Relaxed structures: amorphous Sb40Ge30S30

A learned potential made each cell by melting and quenching, and DFT then relaxed it at 0 K.

A cell of the glass, with its volume free (30 Ge, 30 S and 40 Sb atoms), relaxed in r2SCAN+rVV10:
100
Lattice="13.9987 0 0 0 13.9987 0 0 0 13.9987" pbc="T T T"
S 4.232 7.818 0.014
Sb 13.875 6.838 0.064
Sb 3.092 10.062 0.086
Sb 9.762 13.539 0.413
Sb 9.247 6.15 0.605
S 2.345 13.018 0.636
Ge 0.068 12.985 0.832
S 13.204 1.033 1.139
Sb 3.962 2.455 1.111
Sb 8.947 3.315 1.18
Sb 1.636 4.93 1.421
Sb 7.115 13.613 1.47
Sb 0.67 9.208 1.589
Sb 11.793 5.758 1.886
Ge 3.585 6.728 1.878
S 5.648 5.889 2.272
Sb 7.665 10.158 2.404
Sb 10.637 11.386 2.428
Sb 4.363 10.477 2.674
Sb 11.33 8.343 2.913
Ge 2.533 12.482 2.901
Ge 5.312 3.829 3.07
Sb 10.841 1.356 3.318
Sb 13.637 11.9 3.259
Ge 7.657 3.092 3.487
S 3.835 0.254 3.615
Ge 13.206 3.83 3.572
Sb 8.617 7.661 3.605
S 0.86 5.443 3.715
Sb 2.57 8.425 3.67
Sb 8.095 0.511 4.066
Ge 12.865 0.103 4.702
S 0.525 1.689 4.902
S 4.003 3.85 4.965
S 8.566 4.252 5.217
Ge 10.443 10.959 5.202
S 5.769 7.11 5.323
Ge 10.517 3.067 5.39
S 12.206 4.532 5.519
Sb 12.651 8.008 5.485
Sb 2.665 0.75 5.742
S 4.842 10.687 5.766
Ge 9.099 8.962 5.883
S 12.531 10.428 5.962
Ge 7 11.815 6.112
S 1.736 12.492 6.065
Ge 4.718 5.428 6.386
S 9.834 12.708 6.483
Ge 6.808 1.52 6.683
S 10.587 7.479 6.709
Ge 5.65 8.809 6.843
S 2.75 6.448 7.038
Sb 12.092 13.456 7.276
S 6.039 13.445 7.376
Ge 10.915 1.86 7.529
S 1.898 9.534 7.613
Ge 7.738 9.801 7.791
Sb 3.228 11.608 7.808
Ge 3.638 8.258 8.158
S 8.751 1.695 8.264
S 0.451 0.755 8.522
Ge 5.819 4.726 8.543
Ge 13.092 6.859 8.473
Ge 2.436 2.046 8.636
S 5.534 2.479 8.607
Sb 8.436 5.403 8.695
Ge 1.953 4.975 8.85
Sb 12.643 3.2 9.119
S 11.396 5.371 9.294
Sb 12.095 9.218 9.469
S 3.468 0.206 9.615
Sb 7.887 8.002 9.906
Ge 7.982 0.299 9.998
Sb 9.504 12.07 9.957
S 4.133 5.326 10.066
S 0.805 6.562 10.149
S 1.573 11.631 10.292
S 5.367 10.718 10.427
Ge 0.641 13.686 10.517
Ge 5.292 1.109 10.733
Sb 4.605 8.338 10.694
S 1.727 3.019 10.844
Sb 12.021 13.271 10.948
Ge 10.319 8.11 11.128
Ge 0.101 10.07 11.13
Ge 11.751 1.932 11.412
Ge 3.962 3.326 11.439
Sb 8.099 4.554 11.419
Sb 9.136 1.832 11.939
Sb 1.854 8.11 11.869
Sb 10.692 5.574 12.079
Ge 1.757 1.142 12.322
Ge 8.863 11.709 12.572
Sb 6.115 11.323 12.754
Sb 12.718 11.429 13.089
Sb 13.603 2.567 13.272
S 3.927 4.376 13.439
Sb 10.071 9.411 13.425
Sb 7.248 8.794 13.871
Sb 6.628 2.042 13.981

A cell of the glass, with its volume free (30 Ge, 30 S and 40 Sb atoms), relaxed in r2SCAN+rVV10:
100
Lattice="14.0001 0 0 0 14.0001 0 0 0 14.0001" pbc="T T T"
Ge 12.3 9.462 0.001
S 5.566 11.977 0.114
Sb 10.274 13.564 0.11
Ge 10.661 2.207 0.277
Sb 1.533 3.01 0.473
Sb 3.036 7.585 0.825
Sb 5.301 5.797 0.937
Ge 6.244 9.846 0.922
S 10.805 10.57 1.292
Sb 5.929 1.598 1.389
Ge 3.968 3.466 1.547
S 13.435 7.963 1.481
Sb 12.434 5.486 1.718
Sb 13.735 13.323 1.853
S 4.259 9.525 1.964
S 0.625 4.55 2.228
S 11.391 2.622 2.441
Sb 7.529 3.785 2.378
Sb 8.65 13.532 2.503
S 7.65 10.054 2.635
Ge 12.144 11.392 2.899
Ge 9.321 2.015 3.239
Ge 9.892 6.549 3.354
Ge 13.482 9.293 3.401
Ge 1.556 12.103 3.434
S 3.662 12.884 3.376
S 1.662 9.859 3.535
Ge 3.521 3.961 3.9
Sb 2.928 6.566 3.851
S 10.225 8.705 4.058
S 12.17 5.77 4.218
Ge 13.69 0.512 4.316
Sb 5.705 7.12 4.323
Sb 5.903 10.009 4.448
Sb 10.338 12.196 4.701
Sb 1.107 2.7 5.045
Sb 5.552 2.85 5.049
S 8.644 5.742 5.148
Ge 13.239 7.626 5.208
S 0.633 12.679 5.4
Ge 4.052 13.296 5.585
S 6.319 13.474 5.662
Ge 11.718 0.272 5.783
Sb 9.782 2.088 5.926
Ge 11.081 8.373 6.09
Sb 1.338 6.288 6.228
S 7.682 9.927 6.361
Sb 2.983 1.459 6.865
Ge 9.94 6.328 6.884
Ge 5.262 6.85 6.893
S 3.975 11.411 6.884
Sb 6.489 4.443 7.177
Sb 11.377 10.709 7.287
Ge 10.937 4.043 7.364
Sb 13.538 3.299 7.507
Sb 3.021 8.234 7.484
Ge 6.994 8.324 7.83
S 13.712 10.044 7.787
Sb 6.179 12.134 7.779
Ge 12.888 0.74 7.94
Sb 8.015 1.468 8.187
Sb 1.298 13.642 8.486
Sb 2.853 4.318 8.574
S 8.677 6.996 8.684
S 13.125 6.541 8.823
S 4.952 0.114 9.024
Ge 13.035 8.694 9.495
S 6.06 9.484 9.547
Sb 5.393 3.399 9.567
Sb 9.964 3.203 9.752
Sb 9.355 13.312 9.788
Ge 11.448 0.942 9.926
Sb 2.918 6.842 10.006
Sb 10.488 9.434 9.999
Sb 0.854 3.669 10.484
Ge 12.313 5.028 10.486
Sb 5.664 6.159 10.562
Ge 1.28 1.035 10.808
S 3.269 11.434 10.88
Ge 4.511 13.301 11.042
Ge 7.69 10.193 11.096
S 0.426 9.079 11.167
S 11.396 11.332 11.279
Ge 13.806 11.347 11.427
Sb 12.99 0.416 12.123
S 3.132 0.776 12.146
Ge 6.575 12.301 12.066
Ge 8.367 0.019 12.264
Ge 10.885 8.071 12.407
Sb 4.467 4.456 12.532
S 12.137 6.151 12.494
Sb 6.89 2.237 12.678
Sb 1.721 5.286 12.726
S 3.891 8.725 12.679
Sb 7.003 8.21 12.932
S 12.489 2.715 12.998
Sb 3.186 10.981 13.309
Sb 8.831 4.067 13.697
S 0.027 10.924 13.813
S 9.233 7.745 13.936

A cell of the glass, with its volume free (30 Ge, 30 S and 40 Sb atoms), relaxed in r2SCAN+rVV10:
100
Lattice="13.9122 0 0 0 13.9122 0 0 0 13.9122" pbc="T T T"
Sb 11.771 4.88 0.027
Ge 6.487 11.93 0.01
Ge 4.679 1.404 0.104
Sb 7.936 9.558 0.194
Sb 2.97 7.429 0.319
Sb 12.337 11.206 0.379
Ge 0.626 4.611 0.455
Sb 9.325 6.841 0.599
S 3.91 3.488 0.664
Sb 6.732 5.499 0.715
Ge 11.068 0.966 0.783
Ge 1.11 0.999 1.039
Ge 7.037 1.65 1.022
S 3.142 13.891 1.053
S 1.077 6.527 1.607
Ge 2.602 9.846 1.611
Ge 10.035 10.609 1.656
Ge 4.928 10.792 1.692
Sb 12.967 13.533 2.142
S 10.149 2.083 2.531
S 0.994 2.83 2.546
S 6.505 9.225 2.523
Ge 3.216 3.202 2.791
Sb 8.787 12.619 2.88
S 12.397 7.707 3.111
S 6.8 1.996 3.198
Sb 11.538 3.982 3.207
Sb 0.555 10.521 3.285
S 3.934 5.188 3.507
Ge 6.86 4.285 3.712
Sb 10.264 8.796 3.661
S 5.264 12.034 3.736
S 9.481 5.059 3.957
Ge 7.227 10.814 4.094
S 3.805 1.549 4.167
S 3.62 8.831 4.188
S 1.977 12.137 4.525
Sb 10.878 13.202 4.753
Ge 1.435 8.617 4.96
Ge 3.785 10.878 5.151
Sb 13.323 6.807 5.274
Sb 13.716 0.601 5.526
Sb 11.555 10.557 5.546
Ge 4.078 4.732 5.727
Ge 2.267 1.728 5.826
Sb 7.151 7.052 5.924
Sb 12.408 3.162 6.03
S 6.048 3.746 6.048
S 7.423 13.466 6.031
S 2.028 3.948 6.2
Sb 9.557 2.6 6.281
Sb 10.009 6.584 6.295
Ge 7.331 9.699 6.332
S 3.86 6.806 6.483
S 1.575 9.608 6.969
Ge 9.473 13.897 6.998
Ge 9.572 10.174 7.345
Sb 13.251 8.705 7.632
Sb 5.05 10.407 7.581
Sb 5.963 13.164 7.935
Sb 13.626 12.826 8.035
Sb 3.575 1.225 8.117
S 10.156 8.229 8.327
Sb 9.496 4.567 8.392
S 0.433 6.557 8.363
Sb 2.55 12.533 8.534
Ge 4.287 6.574 8.707
Sb 6.982 6.689 8.805
Sb 12.239 4.039 9.074
Sb 10.053 12.178 9.058
S 1.286 2.352 9.228
S 4.071 4.399 9.244
Ge 2.122 7.183 9.755
Ge 13.584 0.796 9.896
Ge 6.293 4.185 9.908
Ge 7.645 12.913 10.037
Ge 6.582 9.129 10.284
Sb 11.117 1.786 10.477
S 1.9 9.298 10.471
Sb 12.462 10.636 10.612
Sb 7.933 1.352 11.254
Sb 4.674 1.513 11.338
Ge 2.225 2.944 11.271
Sb 12.741 5.873 11.406
Sb 5.719 11.569 11.376
Sb 3.023 12.961 11.39
S 8.654 9.29 11.453
Sb 9.132 6.845 11.627
Sb 1.663 5.498 11.828
S 5.325 7.89 11.797
Ge 6.516 5.936 11.912
S 0.342 13.752 11.87
S 11.084 11.906 12.296
Sb 12.559 8.607 12.634
Ge 1.332 8.928 12.658
Ge 0.487 1.984 12.783
Ge 11.956 2.442 12.948
S 1.81 10.915 13.582
Sb 8.693 13.778 13.718
S 7.811 3.44 13.823

A cell of the glass, with its volume free (30 Ge, 30 S and 40 Sb atoms), relaxed in r2SCAN+rVV10:
100
Lattice="13.9776 0 0 0 13.9776 0 0 0 13.9776" pbc="T T T"
S 7.972 1.039 0.034
Sb 5.529 8.644 0.028
Sb 7.465 12.607 0.033
S 3.997 13.792 0.033
Ge 12.227 13.876 0.009
S 0.633 13.561 0.194
Sb 11.28 5.837 0.307
Sb 6.836 5.014 0.409
Sb 8.099 7.638 0.914
Ge 12.509 8.108 1.006
S 11.164 12.084 1.045
S 11.77 1.761 1.181
S 8.742 3.847 1.583
S 2.954 10.497 1.642
Sb 2.705 2.982 1.929
S 0.601 7.602 2.053
S 5.062 5.619 2.178
Ge 5.123 10.28 2.179
Ge 8.19 1.629 2.28
Ge 0.266 3.978 2.301
S 0.219 11.122 2.253
Sb 1.482 0.374 2.433
S 11.225 8.996 2.68
Ge 12.099 11.056 2.831
S 6.002 2.185 2.901
Sb 5.732 12.781 2.852
Ge 9.639 5.486 3.103
Sb 13.044 1.798 3.317
Sb 1.682 9.64 3.575
Ge 5.894 4.265 3.712
Ge 0.218 6.011 3.727
Ge 7.454 7.763 3.668
Sb 10.271 13.807 3.722
Sb 8.248 11.672 3.827
Sb 4.998 8.565 4.282
S 11.018 4.099 4.431
S 7.646 5.547 4.593
Ge 3.245 2.36 4.683
S 11.808 12.074 4.764
S 2.128 6.415 4.95
Ge 4.152 13.596 5.036
Sb 12.088 6.885 5.169
S 2.545 11.751 5.16
Sb 9.207 9.072 5.276
S 4.656 4.033 5.516
S 13.312 9.085 5.703
S 8.265 2.29 5.85
S 1.341 2.95 5.89
Sb 6.692 12.786 6.136
Ge 9.848 0.504 6.289
Ge 10.073 3.639 6.443
Sb 5.342 10.317 6.611
Ge 1.595 5.031 6.661
S 0.596 0.067 7.054
S 11.307 1.942 7.265
Sb 1.32 11.699 7.298
Sb 5.573 6.944 7.599
Ge 6.74 2.463 7.673
Sb 13.241 5.767 7.747
Ge 13.908 8.293 7.72
Sb 7.669 8.992 7.696
Sb 9.932 12.207 7.769
Sb 9.604 5.691 8.144
S 2.122 8.811 8.087
Sb 4.123 1.369 8.258
Ge 7.066 4.879 8.343
S 3.114 4.93 8.372
Sb 3.76 12.434 8.841
Ge 13.892 0.388 9.172
S 12.405 9.136 9.18
Sb 7.517 12.566 9.232
Ge 2.328 3.045 9.54
Sb 13.572 3.01 9.5
Sb 8.074 1.333 9.764
Sb 11.895 12.681 9.849
Ge 4.963 7.627 10.168
Ge 2.505 8.135 10.243
Sb 10.393 4.18 10.494
Ge 1.799 13.36 10.492
Ge 6.439 4.384 10.677
Sb 0.819 6.149 10.672
Sb 5.455 1.767 10.897
S 0.676 11.453 10.901
Ge 12.908 7.936 11.074
Sb 6.423 9.618 11.345
Ge 4.336 11.266 11.273
S 9.254 7.941 11.457
S 5.03 5.878 11.644
Ge 10.981 6.536 11.69
Sb 10.661 0.456 11.757
Sb 9.161 11.918 11.785
S 8.33 4.206 11.93
Sb 2.176 9.986 12.19
Sb 13.684 2.634 12.378
Sb 2.604 3.139 12.39
Ge 5.442 13.194 12.356
Ge 2.299 0.498 12.686
Sb 12.659 9.826 12.953
Ge 9.872 9.532 13.1
Sb 0.023 5.092 13.78

A cell of the glass, with its volume free (30 Ge, 30 S and 40 Sb atoms), relaxed in r2SCAN+rVV10:
100
Lattice="14.0876 0 0 0 14.0876 0 0 0 14.0876" pbc="T T T"
S 9.648 6.828 0.297
Ge 1.222 10.481 0.397
Ge 3.009 12.138 0.44
Sb 8.283 12.271 0.504
Sb 12.395 3.623 1.168
S 4.935 11.294 1.282
Sb 0.235 5.743 1.365
Sb 2.288 8.281 1.379
Ge 0.147 13.962 1.351
Sb 6.59 0.225 1.539
Sb 6.676 7.622 1.491
Sb 13.083 11.481 1.483
S 2.357 13.719 1.907
Ge 10.707 0.461 2.18
Sb 4.44 2.866 2.233
Ge 4.618 9.23 2.226
Ge 8.666 4.045 2.259
S 4.009 5.31 2.36
Sb 10.687 8.61 2.608
Ge 8.568 1.624 2.703
Sb 8.086 9.876 2.658
Sb 13.026 1.582 3.029
S 2.136 2.535 3.064
Ge 1.967 4.774 3.144
S 13.346 7.007 3.296
S 10.51 4.502 3.568
Ge 0.88 8.632 3.62
Sb 7.078 5.787 3.679
S 10.599 12.823 3.656
Ge 9.599 6.552 4.052
Sb 13.975 11.049 4.197
Ge 4.975 9.523 4.657
Sb 11.411 10.014 5.016
S 3.515 11.229 5.049
Sb 8.191 1.559 5.33
Sb 3.681 0.37 5.372
Sb 6.424 13.35 5.373
Ge 1.78 5.392 5.529
Sb 7.474 9.998 5.531
Ge 10.132 13.826 5.633
Ge 1.952 7.861 5.731
S 4.237 7.709 5.761
S 13.86 4.422 5.929
S 4.787 2.518 6.06
Sb 12.44 7.778 6.453
S 11.892 0.751 6.6
Sb 9.986 6.364 6.656
Ge 3.419 4.094 6.98
Sb 10.955 2.982 7.219
Sb 9.785 11.76 7.248
Ge 3.262 11.328 7.304
S 2.767 13.523 7.526
Sb 7.759 7.963 7.582
Sb 1.351 9.474 7.87
S 2.046 2.714 8.145
Ge 0.251 3.998 8.051
Sb 12.493 11.685 8.286
Sb 6.18 13.459 8.281
Sb 6.831 2.849 8.378
Sb 5.261 5.366 8.516
Sb 5.569 10.684 8.675
S 12.644 3.027 9.044
S 0.467 6.001 9.046
S 3.095 8.257 9.148
Sb 12.204 8.923 9.056
Ge 9.49 9.145 9.289
Sb 8.857 13.56 9.258
Sb 9.402 3.511 9.768
Ge 11.067 5.981 9.939
Sb 4.707 1.837 10.095
Ge 9.175 11.305 10.64
S 9.178 7.261 10.796
S 1.275 12.144 10.843
Sb 3.785 4.535 10.851
Sb 11.752 12.216 11.139
Sb 11.05 1.537 11.204
Ge 0.219 5.47 11.219
Ge 5.976 7.916 11.232
Ge 2.197 8.62 11.161
Ge 4.917 11.299 11.239
S 6.074 0.515 11.752
S 0.854 3.406 11.769
S 12.252 5.861 11.969
Sb 3.235 13.276 11.985
Ge 0.712 10.38 12.082
S 12.582 10.088 12.179
Sb 7.226 4.094 12.288
S 4.141 9.301 12.264
Ge 7.295 11.282 12.27
S 1.676 6.779 12.379
Ge 9.723 8.489 12.784
Ge 13.122 2.499 12.881
S 7.294 9.079 12.918
Sb 5.207 5.925 12.978
S 9.574 1.288 13.118
S 0.026 0.451 13.247
Ge 6.203 1.935 13.529
Sb 9.595 4.398 13.848
S 4 2.473 13.95
Ge 10.651 13.444 14.001

A cell of the glass, with its volume free (30 Ge, 30 S and 40 Sb atoms), relaxed in r2SCAN+rVV10:
100
Lattice="13.9522 0 0 0 13.9522 0 0 0 13.9522" pbc="T T T"
S 12.578 4.078 0.123
S 12.188 10.61 0.429
Sb 3.808 6.513 0.493
Sb 2.101 4.165 0.591
S 9.231 5.139 0.668
S 13.794 7.333 0.823
Ge 12.742 12.8 0.787
Sb 6.21 4.882 0.924
Ge 11.863 6.083 0.932
Sb 2.005 10.068 1.022
Sb 4.525 11.461 1.004
S 1.384 1.143 1.549
S 9.565 8.401 1.615
S 9.931 1.852 1.909
Sb 6.221 9.281 1.946
S 9.269 11.965 1.96
Ge 4.222 3.499 2.142
Ge 10.787 10.231 2.147
Ge 12.348 1.801 2.48
Sb 4.861 0.945 2.675
Sb 3.134 8.056 2.831
Ge 0.647 7.047 2.912
S 12.423 13.402 2.922
Ge 2.341 13.854 3.226
Sb 1.015 11.415 3.419
Sb 0.736 4.415 3.534
Sb 11.352 5.716 3.603
Ge 9.183 7.293 3.635
Sb 6.763 6.061 3.716
Sb 7.519 11.112 3.781
Ge 9.493 2.347 4.074
Sb 3.478 5.136 4.274
S 8.847 0.243 4.51
Ge 12.858 7.803 4.487
Sb 11.886 10.322 4.547
S 11.706 2.296 4.859
Ge 7.481 3.757 4.921
Ge 5.587 2.034 4.995
Sb 1.248 1.071 5.366
Sb 2.408 9.811 5.443
Sb 9.168 9.292 5.451
Sb 4.579 11.673 5.572
Sb 12.453 0.255 6.292
Sb 3.525 3.117 6.316
Sb 13.463 4.532 6.352
Sb 6.315 8.271 6.527
S 6.029 0.482 6.642
Ge 8.254 0.401 6.657
Sb 13.769 7.964 7.056
Sb 0.734 11.397 7.162
Sb 2.819 13.406 7.177
S 9.149 12.451 7.297
Ge 7.524 3.734 7.438
Sb 11.353 6.501 7.738
S 9.08 2.105 7.824
Sb 1.641 5.766 7.772
Ge 13.257 2.321 7.868
Sb 3.646 8.548 8.083
Sb 5.635 10.612 8.085
Sb 5.214 2.965 8.676
S 8.544 5.298 8.707
Ge 7.19 7.107 8.769
S 1.306 1.84 8.914
S 11.146 10.626 8.989
S 12.811 13.284 9.394
Ge 8.728 11.84 9.498
S 11.932 2.897 9.614
Ge 10.814 8.463 9.605
Sb 1.336 9.987 9.612
Ge 12.239 5.109 9.913
S 6.399 13.39 10.044
S 8.486 8.585 10.094
Ge 4.33 0.562 10.162
Ge 0.715 0.136 10.332
Sb 5.009 7.145 10.422
Sb 0.709 6.116 10.524
Ge 4.372 4.545 10.633
Ge 12.705 11.295 10.678
S 9.662 13.842 10.667
Sb 2.568 12.278 10.843
S 10.476 5.194 11.375
S 7.618 2.681 11.478
Sb 1.953 3.695 11.481
Ge 7.655 0.474 11.559
S 11.912 8.451 11.579
S 6.849 6.289 12.202
Ge 10.697 12.303 12.18
S 0.317 1.102 12.317
Sb 5.071 10.58 12.264
S 4.351 1.328 12.386
Ge 8.377 7.855 12.382
Sb 3.161 8.394 12.355
Ge 5.582 3.261 12.485
Ge 10.672 6.956 12.821
Sb 10.293 3.301 13.533
Ge 7.288 9.763 13.514
S 11.288 0.063 13.562
S 7.331 13.643 13.63
Ge 8.672 11.805 13.65
Sb 1.3 13.295 13.776
